Relaxed structures from a DFT study of interstitial H near the interface of pseudomorphic Si0.5Ge0.5 on Si(001)

They can include metastable forms and reference structures, such as a clean host or a free molecule. Learned potentials proposed many of the starting structures, and made any amorphous part.

A periodic cell (Ge60HSi180, net moment 1 μB), relaxed in r2SCAN:
241
Lattice="12.174 0 0 0 12.174 0 0 0 33.1968" pbc="T T T"
Ge 7.912 0.588 0.696
Si 11.59 1.812 0.685
Si 3.044 3.015 0.742
Si 6.675 4.261 0.678
Ge 10.344 5.465 0.675
Ge 1.833 6.666 0.724
Si 5.464 7.961 0.694
Ge 9.116 9.155 0.706
Ge 0.627 10.306 0.706
Si 4.27 11.568 0.732
Ge 0.026 0.013 2.119
Si 3.653 1.198 2.121
Ge 7.254 2.446 2.11
Ge 10.996 3.622 2.107
Si 2.415 4.812 2.119
Ge 6.072 6.105 2.055
Ge 9.785 7.311 2.133
Si 1.228 8.493 2.129
Si 4.897 9.76 2.101
Si 8.481 10.952 2.13
Si 1.861 0.602 3.523
Si 5.452 1.783 3.515
Ge 9.127 3.034 3.525
Si 0.626 4.252 3.524
Ge 4.232 5.471 3.503
Ge 7.895 6.726 3.524
Si 11.635 7.873 3.519
Ge 3.059 9.15 3.506
Si 6.687 10.355 3.517
Ge 10.318 11.545 3.509
Ge 1.224 2.419 4.942
Ge 4.871 3.609 4.936
Si 0.023 6.059 4.89
Si 3.652 7.309 4.892
Si 7.291 8.554 4.903
Ge 10.994 9.69 4.912
Si 2.465 10.99 4.917
Si 6.085 12.167 4.901
Ge 9.722 1.197 4.988
Ge 8.489 4.869 4.958
Si 7.851 0.61 6.331
Si 3.047 3.044 6.349
Ge 10.382 5.477 6.334
Ge 1.851 6.669 6.296
Ge 5.472 7.904 6.287
Ge 9.129 9.082 6.332
Ge 0.638 10.397 6.346
Si 4.27 11.597 6.276
Si 11.574 1.796 6.364
Si 6.686 4.216 6.353
Ge 3.658 1.211 7.742
Si 7.266 2.412 7.719
Si 10.975 3.615 7.692
Si 2.486 4.856 7.705
Ge 6.075 6.051 7.746
Ge 4.855 9.779 7.695
Ge 8.552 10.979 7.728
Si 0.012 0.023 7.787
Si 9.735 7.265 7.774
Ge 1.191 8.491 7.763
Si 5.483 1.865 9.143
Ge 9.135 3.007 9.078
Ge 0.65 4.203 9.056
Si 4.244 5.442 9.147
Si 7.913 6.693 9.111
Si 10.389 11.522 9.141
Si 1.825 0.606 9.159
Ge 11.542 7.819 9.23
Ge 3.04 9.152 9.168
Ge 6.699 10.366 9.151
Si 1.263 2.422 10.535
Si 4.827 3.639 10.534
Ge 8.488 4.869 10.505
Si 2.409 10.99 10.532
Ge 6.107 0.064 10.572
Ge 9.743 1.167 10.552
Ge 3.686 7.281 10.568
Ge 7.324 8.498 10.564
Si 10.93 9.717 10.563
Si 0.124 5.824 10.759
H 0.494 4.554 11.623
Si 3.032 3.074 11.943
Ge 0.583 10.392 11.934
Ge 4.212 11.616 11.948
Si 7.929 0.632 12.005
Ge 11.599 1.848 11.954
Ge 6.653 4.228 11.957
Ge 10.277 5.52 11.985
Si 1.888 6.705 12.005
Si 5.502 7.896 11.967
Si 9.122 9.206 11.96
Si 3.635 1.279 13.341
Ge 4.888 9.74 13.337
Si 12.152 0.014 13.374
Si 7.326 2.433 13.378
Ge 10.915 3.674 13.418
Si 2.452 4.88 13.37
Ge 6.056 6.088 13.414
Ge 9.664 7.382 13.386
Ge 1.227 8.532 13.353
Si 8.554 11 13.356
Ge 1.822 0.631 14.735
Si 0.626 4.296 14.736
Si 10.355 11.574 14.749
Ge 5.47 1.841 14.767
Si 9.085 3.057 14.797
Si 4.223 5.452 14.809
Si 7.893 6.678 14.804
Ge 11.545 7.958 14.798
Ge 3.072 9.1 14.804
Ge 6.732 10.389 14.768
Si 6.078 0.015 16.189
Ge 9.716 1.217 16.17
Ge 1.213 2.487 16.175
Si 4.873 3.675 16.185
Si 8.51 4.872 16.17
Ge 0.009 6.077 16.188
Si 3.656 7.26 16.197
Ge 7.305 8.507 16.2
Si 10.944 9.798 16.179
Ge 2.442 10.972 16.203
Si 6.694 4.276 17.546
Si 7.881 0.604 17.568
Si 11.554 1.844 17.567
Si 3.071 3.066 17.564
Si 10.32 5.467 17.555
Si 1.844 6.707 17.578
Si 5.448 7.905 17.573
Si 9.154 9.152 17.565
Si 0.579 10.366 17.566
Si 4.286 11.585 17.577
Si 12.166 0.019 18.925
Si 3.659 1.235 18.926
Si 7.298 2.448 18.915
Si 10.942 3.659 18.928
Si 2.443 4.878 18.932
Si 6.085 6.089 18.927
Si 9.745 7.31 18.912
Si 1.209 8.536 18.918
Si 4.863 9.743 18.926
Si 8.511 10.961 18.927
Si 1.826 0.62 20.279
Si 5.48 1.841 20.288
Si 9.12 3.047 20.286
Si 0.605 4.267 20.278
Si 4.264 5.484 20.294
Si 7.916 6.706 20.276
Si 11.566 7.912 20.281
Si 3.033 9.145 20.283
Si 6.691 10.344 20.287
Si 10.34 11.578 20.283
Si 6.085 0.005 21.639
Si 9.732 1.224 21.648
Si 1.214 2.442 21.641
Si 8.519 4.879 21.64
Si 0.001 6.09 21.644
Si 3.649 7.315 21.642
Si 7.304 8.523 21.647
Si 10.952 9.744 21.636
Si 2.43 10.968 21.644
Si 4.87 3.66 21.654
Si 7.908 0.61 23.005
Si 11.562 1.831 23.002
Si 3.039 3.049 23.003
Si 6.698 4.269 23.008
Si 10.347 5.481 23.001
Si 1.826 6.701 23.003
Si 5.476 7.917 23.004
Si 9.131 9.133 23.003
Si 0.602 10.354 23
Si 4.259 11.572 23.001
Si 12.169 0.004 24.363
Si 3.649 1.222 24.362
Si 7.305 2.438 24.364
Si 10.955 3.657 24.364
Si 2.433 4.874 24.364
Si 6.085 6.092 24.367
Si 9.74 7.307 24.363
Si 1.213 8.527 24.361
Si 4.868 9.744 24.36
Si 8.52 10.958 24.364
Si 1.824 0.613 25.72
Si 5.477 1.828 25.721
Si 9.131 3.043 25.725
Si 0.607 4.267 25.724
Si 4.26 5.478 25.724
Si 7.914 6.696 25.724
Si 11.564 7.916 25.725
Si 3.042 9.133 25.718
Si 6.693 10.347 25.722
Si 10.345 11.568 25.725
Si 6.085 0 27.079
Si 9.739 1.218 27.088
Si 1.218 2.44 27.081
Si 4.87 3.651 27.084
Si 8.521 4.867 27.085
Si 12.172 6.091 27.087
Si 3.648 7.305 27.078
Si 7.303 8.521 27.083
Si 10.954 9.742 27.086
Si 2.434 10.96 27.077
Si 7.908 0.607 28.442
Si 11.57 1.827 28.444
Si 3.045 3.045 28.443
Si 6.696 4.255 28.446
Si 10.347 5.476 28.446
Si 1.826 6.699 28.445
Si 5.474 7.905 28.437
Si 9.126 9.131 28.446
Si 0.612 10.352 28.438
Si 4.259 11.565 28.438
Si 0.013 0.002 29.803
Si 3.651 1.216 29.801
Si 7.3 2.426 29.81
Si 10.961 3.649 29.807
Si 2.44 4.872 29.804
Si 6.079 6.079 29.802
Si 9.73 7.301 29.803
Si 1.218 8.53 29.801
Si 4.867 9.733 29.79
Si 8.518 10.959 29.805
Si 1.838 0.602 31.175
Si 5.467 1.824 31.17
Si 9.133 3.032 31.162
Si 0.621 4.251 31.163
Si 4.26 5.475 31.176
Si 7.899 6.691 31.162
Si 11.561 7.914 31.151
Si 3.049 9.13 31.16
Si 6.684 10.345 31.155
Si 10.357 11.569 31.152
Si 9.769 1.215 32.523
Si 1.238 2.43 32.538
Si 4.847 3.642 32.544
Si 8.487 4.85 32.508
Si 0.007 6.087 32.493
Si 3.668 7.315 32.526
Si 7.278 8.518 32.515
Si 10.956 9.742 32.502
Si 2.474 10.953 32.533
Si 6.058 12.161 32.517

A periodic cell (Ge60HSi180, net moment 1 μB), relaxed in r2SCAN:
241
Lattice="12.174 0 0 0 12.174 0 0 0 33.1968" pbc="T T T"
Ge 7.912 0.598 0.696
Si 11.593 1.82 0.681
Si 3.047 3.025 0.736
Si 6.678 4.27 0.677
Ge 10.349 5.473 0.673
Ge 1.836 6.672 0.722
Si 5.468 7.966 0.694
Ge 9.12 9.164 0.706
Ge 0.632 10.311 0.704
Si 4.271 11.574 0.731
Ge 0.034 0.022 2.11
Si 3.659 1.211 2.114
Ge 7.259 2.458 2.108
Ge 11.003 3.631 2.102
Si 2.42 4.819 2.115
Ge 6.081 6.113 2.056
Ge 9.792 7.32 2.131
Si 1.234 8.499 2.127
Si 4.898 9.765 2.099
Si 8.487 10.964 2.127
Si 1.87 0.617 3.513
Si 5.455 1.799 3.511
Ge 9.136 3.045 3.519
Si 0.633 4.261 3.52
Ge 4.237 5.479 3.5
Ge 7.907 6.734 3.524
Si 11.641 7.882 3.518
Ge 3.063 9.152 3.509
Si 6.69 10.367 3.508
Ge 10.329 11.557 3.5
Si 6.095 0.008 4.889
Ge 1.234 2.431 4.939
Ge 4.873 3.623 4.938
Si 0.031 6.068 4.886
Si 3.656 7.31 4.898
Si 7.297 8.568 4.892
Ge 11 9.705 4.901
Si 2.474 11.008 4.901
Ge 9.743 1.212 4.978
Ge 8.508 4.878 4.957
Si 7.873 0.616 6.309
Si 6.7 4.223 6.343
Ge 10.402 5.482 6.341
Ge 1.852 6.667 6.305
Ge 5.485 7.909 6.28
Ge 9.131 9.095 6.318
Ge 0.651 10.424 6.326
Si 4.28 11.612 6.26
Si 11.587 1.819 6.366
Si 3.048 3.06 6.356
Ge 3.671 1.221 7.732
Si 7.295 2.413 7.69
Si 11.003 3.63 7.715
Si 2.478 4.857 7.733
Ge 6.099 6.057 7.738
Si 9.73 7.283 7.75
Ge 1.213 8.53 7.725
Ge 4.874 9.796 7.671
Ge 8.563 10.994 7.715
Si 0.018 0.043 7.775
Si 1.831 0.626 9.149
Si 5.522 1.856 9.104
Ge 9.146 3.019 9.069
Ge 0.643 4.245 9.14
Si 4.262 5.451 9.13
Si 7.934 6.697 9.116
Ge 3.056 9.185 9.138
Ge 6.711 10.374 9.136
Si 10.393 11.554 9.134
Ge 11.537 7.908 9.171
Ge 9.749 1.188 10.545
Si 4.889 3.635 10.481
Ge 8.536 4.873 10.508
Si 0.047 6.077 10.545
Ge 3.699 7.305 10.527
Si 10.926 9.757 10.544
Si 2.412 11.006 10.525
Ge 6.119 0.066 10.561
Si 1.272 2.425 10.556
Ge 7.328 8.505 10.551
Si 3.12 3.01 11.876
Ge 6.685 4.223 11.942
Ge 10.389 5.505 11.941
Si 1.854 6.702 11.89
Si 9.135 9.191 11.947
Ge 0.595 10.368 11.926
Ge 4.223 11.609 11.939
Si 7.941 0.622 11.999
Ge 11.619 1.806 11.966
Si 5.505 7.896 11.953
Si 2.772 4.953 13.089
Si 3.642 1.258 13.345
Ge 1.234 8.489 13.332
Ge 4.895 9.733 13.326
Si 8.559 10.982 13.349
Si 7.305 2.413 13.368
Ge 10.878 3.63 13.393
Ge 6.103 6.095 13.389
Ge 9.706 7.352 13.355
Si 12.152 12.148 13.381
H 1.511 4.524 14.039
Ge 1.817 0.617 14.729
Ge 5.464 1.824 14.77
Si 9.051 3.046 14.784
Si 4.279 5.475 14.789
Si 7.934 6.675 14.789
Ge 11.549 7.957 14.789
Ge 3.072 9.088 14.782
Ge 6.734 10.381 14.763
Si 10.35 11.556 14.755
Si 0.303 4.175 15.027
Si 6.074 0.001 16.191
Ge 9.711 1.209 16.162
Si 4.853 3.664 16.169
Si 8.503 4.865 16.167
Si 3.645 7.255 16.186
Ge 7.311 8.496 16.187
Si 10.937 9.785 16.186
Ge 2.435 10.954 16.195
Ge 1.197 2.393 16.262
Ge 12.122 6.126 16.267
Si 6.676 4.269 17.536
Si 7.876 0.597 17.566
Si 11.518 1.795 17.616
Si 3.071 3.061 17.577
Si 10.271 5.468 17.603
Si 1.847 6.695 17.59
Si 5.447 7.891 17.561
Si 9.144 9.14 17.571
Si 0.574 10.352 17.569
Si 4.279 11.569 17.573
Si 3.653 1.22 18.927
Si 7.286 2.441 18.909
Si 10.928 3.646 18.943
Si 2.432 4.866 18.944
Si 6.073 6.08 18.924
Si 9.71 7.312 18.948
Si 1.203 8.526 18.925
Si 4.856 9.728 18.92
Si 8.504 10.952 18.93
Si 12.146 12.154 18.959
Si 1.817 0.61 20.285
Si 5.473 1.831 20.289
Si 9.104 3.039 20.294
Si 0.593 4.256 20.289
Si 4.257 5.477 20.298
Si 7.886 6.702 20.298
Si 11.554 7.902 20.29
Si 3.029 9.136 20.285
Si 6.681 10.335 20.287
Si 10.32 11.552 20.308
Si 1.206 2.432 21.647
Si 8.506 4.871 21.649
Si 3.641 7.308 21.647
Si 2.425 10.96 21.648
Si 6.078 12.171 21.642
Si 9.72 1.214 21.654
Si 4.862 3.651 21.656
Si 12.165 6.082 21.651
Si 7.284 8.52 21.661
Si 10.939 9.725 21.654
Si 7.898 0.602 23.011
Si 11.553 1.824 23.006
Si 3.032 3.043 23.007
Si 6.687 4.261 23.014
Si 10.336 5.475 23.006
Si 1.817 6.695 23.007
Si 5.461 7.914 23.015
Si 9.117 9.12 23.015
Si 0.596 10.347 23.004
Si 4.252 11.567 23.005
Si 12.163 -0.001 24.366
Si 3.644 1.218 24.365
Si 7.297 2.431 24.369
Si 10.948 3.651 24.368
Si 2.427 4.869 24.367
Si 6.077 6.087 24.372
Si 9.73 7.297 24.373
Si 1.207 8.522 24.366
Si 4.858 9.742 24.369
Si 8.513 10.951 24.37
Si 1.817 0.611 25.723
Si 5.47 1.825 25.725
Si 9.125 3.039 25.728
Si 0.601 4.264 25.726
Si 4.252 5.475 25.728
Si 7.905 6.69 25.732
Si 11.557 7.913 25.729
Si 3.033 9.132 25.725
Si 6.687 10.344 25.728
Si 10.339 11.564 25.728
Si 9.736 1.216 27.09
Si 1.214 2.439 27.083
Si 4.866 3.649 27.087
Si 8.516 4.863 27.089
Si 12.169 6.089 27.089
Si 3.644 7.304 27.081
Si 7.299 8.518 27.087
Si 10.95 9.74 27.089
Si 2.429 10.96 27.081
Si 6.081 12.172 27.084
Si 7.905 0.607 28.444
Si 11.566 1.827 28.445
Si 3.041 3.045 28.444
Si 6.692 4.253 28.449
Si 10.344 5.476 28.447
Si 1.823 6.7 28.447
Si 5.471 7.905 28.439
Si 9.123 9.131 28.448
Si 0.607 10.353 28.441
Si 4.255 11.565 28.441
Si 0.011 0.004 29.805
Si 3.65 1.218 29.802
Si 7.298 2.427 29.812
Si 10.96 3.651 29.807
Si 2.439 4.874 29.804
Si 6.079 6.081 29.803
Si 9.73 7.303 29.804
Si 1.218 8.532 29.802
Si 4.867 9.734 29.791
Si 8.518 10.96 29.807
Si 1.837 0.606 31.175
Si 5.466 1.827 31.171
Si 9.132 3.037 31.162
Si 0.621 4.255 31.161
Si 4.26 5.479 31.175
Si 7.9 6.696 31.162
Si 11.562 7.918 31.151
Si 3.05 9.133 31.161
Si 6.684 10.348 31.156
Si 10.356 11.573 31.154
Si 9.77 1.222 32.522
Si 1.24 2.436 32.535
Si 4.85 3.648 32.542
Si 8.49 4.856 32.507
Si 0.01 6.092 32.491
Si 3.671 7.319 32.526
Si 7.281 8.524 32.516
Si 10.959 9.747 32.501
Si 2.476 10.958 32.531
Si 6.059 12.165 32.518

A periodic cell (Ge60HSi180, charge -1), relaxed in r2SCAN:
241
Lattice="12.174 0 0 0 12.174 0 0 0 33.1968" pbc="T T T"
Ge 7.913 0.59 0.697
Si 11.592 1.813 0.682
Si 3.047 3.018 0.737
Si 6.675 4.259 0.675
Ge 10.348 5.465 0.673
Ge 1.836 6.666 0.721
Si 5.468 7.96 0.693
Ge 9.123 9.156 0.703
Ge 0.631 10.306 0.706
Si 4.271 11.569 0.732
Ge 6.075 6.1 2.05
Ge 0.03 0.016 2.116
Si 3.656 1.203 2.115
Ge 7.254 2.447 2.109
Ge 11 3.623 2.104
Si 2.417 4.812 2.115
Ge 9.788 7.31 2.131
Si 1.232 8.491 2.127
Si 4.898 9.757 2.097
Si 8.489 10.952 2.124
Si 1.868 0.607 3.517
Si 5.45 1.785 3.514
Ge 9.13 3.034 3.521
Si 0.631 4.251 3.522
Ge 4.234 5.469 3.5
Ge 7.9 6.715 3.519
Si 11.64 7.871 3.516
Ge 3.064 9.14 3.509
Si 6.695 10.351 3.503
Ge 10.324 11.548 3.508
Ge 1.23 2.421 4.94
Ge 4.868 3.612 4.939
Si 0.027 6.057 4.885
Si 3.652 7.297 4.902
Si 7.287 8.544 4.885
Ge 10.998 9.689 4.9
Si 2.475 10.993 4.899
Si 6.098 12.161 4.884
Ge 9.73 1.202 4.986
Ge 8.5 4.863 4.961
Si 7.856 0.606 6.319
Si 6.691 4.211 6.349
Ge 10.398 5.468 6.341
Ge 1.848 6.653 6.306
Ge 5.481 7.893 6.287
Ge 9.124 9.061 6.301
Ge 0.652 10.406 6.323
Si 4.292 11.579 6.252
Si 11.583 1.804 6.365
Si 3.045 3.048 6.357
Ge 3.693 1.194 7.705
Si 7.268 2.406 7.709
Si 10.998 3.616 7.714
Si 2.47 4.843 7.738
Ge 6.087 6.041 7.749
Ge 1.208 8.514 7.734
Ge 4.861 9.769 7.69
Ge 8.547 10.958 7.689
Si 0.017 0.026 7.771
Si 9.722 7.264 7.753
Si 1.863 0.589 9.111
Si 5.493 1.859 9.137
Ge 9.136 3.02 9.065
Ge 0.63 4.234 9.143
Si 4.248 5.436 9.145
Si 7.925 6.686 9.121
Ge 6.706 10.365 9.141
Si 10.38 11.504 9.097
Ge 11.53 7.886 9.176
Ge 3.046 9.142 9.169
Ge 9.694 1.125 10.473
Si 1.349 2.396 10.486
Si 4.835 3.635 10.529
Ge 8.509 4.859 10.516
Si 10.92 9.739 10.541
Si 2.416 10.987 10.524
Ge 6.118 0.061 10.569
Si 0.044 6.063 10.562
Ge 3.668 7.255 10.575
Ge 7.314 8.495 10.56
Ge 11.726 1.489 11.694
Ge 10.345 5.565 11.929
Si 9.117 9.212 11.946
Ge 0.604 10.321 11.918
Ge 4.224 11.6 11.943
Si 7.939 0.632 12.011
Si 3.06 3.04 11.96
Ge 6.66 4.229 11.955
Si 1.834 6.621 11.96
Si 5.491 7.886 11.966
H 11.256 2.74 12.668
Si 3.657 1.254 13.348
Ge 1.23 8.459 13.34
Ge 4.887 9.728 13.335
Si 7.326 2.436 13.372
Si 2.432 4.84 13.358
Ge 6.051 6.085 13.412
Ge 9.677 7.392 13.372
Si 8.552 10.997 13.355
Si 0.012 12.087 13.392
Ge 10.831 3.983 13.675
Ge 1.833 0.631 14.736
Ge 5.481 1.841 14.777
Si 0.672 4.331 14.827
Si 4.205 5.458 14.794
Si 7.898 6.679 14.792
Ge 11.542 7.967 14.806
Ge 3.065 9.083 14.791
Ge 6.728 10.391 14.766
Si 10.35 11.574 14.75
Si 9.018 3.087 14.856
Si 6.081 0.013 16.195
Ge 9.721 1.224 16.167
Ge 1.212 2.467 16.197
Si 4.855 3.68 16.181
Si 8.474 4.901 16.211
Ge 0.015 6.118 16.232
Si 3.652 7.259 16.199
Ge 7.307 8.509 16.194
Si 10.941 9.806 16.187
Ge 2.437 10.961 16.197
Si 7.881 0.612 17.572
Si 11.547 1.844 17.581
Si 3.071 3.067 17.576
Si 6.657 4.293 17.571
Si 10.314 5.474 17.57
Si 1.857 6.728 17.613
Si 5.448 7.906 17.573
Si 9.151 9.154 17.569
Si 0.578 10.372 17.572
Si 4.283 11.583 17.575
Si 12.163 0.02 18.935
Si 3.657 1.232 18.929
Si 7.288 2.453 18.916
Si 10.936 3.664 18.939
Si 2.439 4.88 18.945
Si 6.064 6.101 18.947
Si 9.74 7.317 18.924
Si 1.211 8.555 18.941
Si 4.861 9.744 18.924
Si 8.511 10.967 18.93
Si 1.824 0.626 20.285
Si 5.476 1.842 20.291
Si 9.112 3.052 20.289
Si 0.601 4.271 20.288
Si 4.251 5.492 20.312
Si 7.908 6.711 20.284
Si 11.562 7.92 20.291
Si 3.037 9.158 20.295
Si 6.689 10.35 20.286
Si 10.336 11.58 20.291
Si 6.082 0.008 21.645
Si 1.211 2.446 21.648
Si 8.514 4.883 21.645
Si 10.949 9.749 21.645
Si 9.726 1.228 21.651
Si 4.867 3.662 21.661
Si 12.17 6.095 21.651
Si 3.639 7.324 21.655
Si 7.298 8.53 21.652
Si 2.43 10.978 21.655
Si 7.906 0.613 23.011
Si 11.558 1.835 23.006
Si 3.037 3.053 23.01
Si 6.694 4.271 23.013
Si 10.342 5.486 23.006
Si 1.819 6.708 23.014
Si 5.472 7.923 23.011
Si 9.126 9.137 23.009
Si 0.602 10.359 23.006
Si 4.259 11.58 23.012
Si 12.166 0.009 24.367
Si 3.649 1.229 24.368
Si 7.303 2.441 24.368
Si 10.952 3.66 24.368
Si 2.43 4.879 24.368
Si 6.082 6.095 24.369
Si 9.735 7.31 24.369
Si 1.208 8.533 24.369
Si 4.866 9.749 24.366
Si 8.517 10.962 24.37
Si 1.822 0.617 25.724
Si 5.476 1.833 25.726
Si 9.13 3.046 25.728
Si 0.605 4.27 25.727
Si 4.258 5.481 25.726
Si 7.911 6.699 25.728
Si 11.559 7.921 25.73
Si 3.039 9.137 25.722
Si 6.692 10.351 25.726
Si 10.344 11.571 25.729
Si 6.084 0.004 27.084
Si 9.738 1.221 27.09
Si 1.216 2.443 27.084
Si 4.87 3.656 27.088
Si 8.519 4.87 27.088
Si 12.171 6.094 27.089
Si 3.647 7.308 27.081
Si 7.301 8.524 27.087
Si 10.951 9.745 27.09
Si 2.432 10.964 27.08
Si 7.908 0.61 28.445
Si 11.569 1.829 28.445
Si 3.044 3.048 28.445
Si 6.696 4.258 28.449
Si 10.346 5.479 28.447
Si 1.826 6.702 28.446
Si 5.474 7.909 28.44
Si 9.124 9.134 28.449
Si 0.611 10.355 28.441
Si 4.258 11.568 28.441
Si 0.012 0.005 29.805
Si 3.65 1.217 29.801
Si 7.3 2.428 29.81
Si 10.96 3.652 29.807
Si 2.44 4.875 29.803
Si 6.08 6.082 29.802
Si 9.731 7.303 29.804
Si 1.22 8.532 29.801
Si 4.868 9.735 29.791
Si 8.518 10.962 29.808
Si 11.564 7.916 31.149
Si 1.839 0.604 31.175
Si 5.468 1.824 31.169
Si 9.133 3.034 31.162
Si 0.621 4.252 31.161
Si 4.262 5.477 31.174
Si 7.901 6.694 31.163
Si 3.051 9.132 31.162
Si 6.685 10.347 31.156
Si 10.358 11.571 31.154
Si 9.77 1.218 32.523
Si 1.238 2.432 32.536
Si 4.848 3.642 32.54
Si 8.488 4.851 32.508
Si 0.009 6.088 32.49
Si 3.671 7.315 32.526
Si 7.282 8.521 32.516
Si 10.961 9.742 32.499
Si 2.475 10.955 32.533
Si 6.059 12.162 32.52
